Relaxed point defects in Mg2Cd2TeSe3 (C2)

Each is one defect in a periodic cell, named by the atoms that it adds and removes. Nearby atoms may have rearranged, and its site needn't be the most stable one. Unless it was free, the lattice is the bulk crystal's, which may come from another functional.

One interstitial N atom (Cd16Mg16NSe24Te8, net moment 1 μB), relaxed in r2SCAN+rVV10 with the lattice free:
65
Lattice="-5.5163 -0.0278 11.0575 19.1588 0.0621 -11.1109 -13.7603 12.2093 27.6281" pbc="T T T"
Mg 15.82 0.05 -7.782
Se 15.028 1.435 -2.847
Mg 12.951 0.049 -2.265
Se 10.966 1.499 -1.51
Te 6.878 1.569 -0.056
Te 13.649 4.656 -0.091
Cd 11.55 2.964 0.655
Se 2.799 1.568 1.317
Mg 7.593 3.082 2.14
Mg 3.412 3.098 3.271
Se 8.261 1.445 4.017
Te 4.077 1.502 5.45
Cd 8.807 2.929 6.162
Cd 1.986 -0.004 6.477
Se 6.778 4.512 6.877
Se -0.112 1.514 7.002
Mg 4.783 3.068 7.642
Se 9.528 7.5 8.193
Se 2.718 4.459 8.252
Mg 7.423 6.132 8.766
Mg 0.621 3.123 8.86
Se -1.366 4.569 9.584
Se 5.452 7.593 9.56
Cd -3.387 2.964 10.246
Cd 3.376 6.06 10.266
Cd -0.721 5.975 11.748
Cd 6.013 9.051 11.719
Se 4.01 4.556 12.394
Mg -4.826 6.026 13.28
Se -6.78 1.315 13.714
Se 6.768 7.505 13.732
Se -0.002 4.435 13.778
Mg 4.687 6.13 14.312
Se -4.126 4.426 15.148
Se 2.714 7.597 15.073
Cd -6.157 2.813 15.794
Cd 0.714 5.988 15.798
Te -8.242 4.536 16.535
Te -1.404 7.633 16.557
Cd 3.335 9.067 17.225
Cd -3.513 5.935 17.252
Se -5.538 7.522 17.914
Se 1.332 10.644 17.977
Mg -7.522 6.098 18.704
Mg -0.657 9.189 18.715
Se -2.717 10.576 19.257
Mg -4.89 9.269 19.687
Cd -2.012 12.09 21.3
Cd -9.084 8.698 21.542
Te -4.268 7.75 21.978
Te 2.623 10.692 22.073
Se -1.496 10.64 23.478
Se -8.305 7.409 23.672
Mg -3.475 9.172 24.223
Se -5.541 10.529 24.904
Mg -7.643 9.158 25.45
Se -9.623 10.61 26.19
Cd -11.652 8.996 26.857
Cd -4.764 12.095 26.905
Te -13.738 10.685 27.59
Cd -8.991 12.106 28.317
Mg -12.811 12.192 29.738
N -11.787 10.716 30.749
Se -13.024 10.818 32.105
Mg -15.812 12.188 35.362
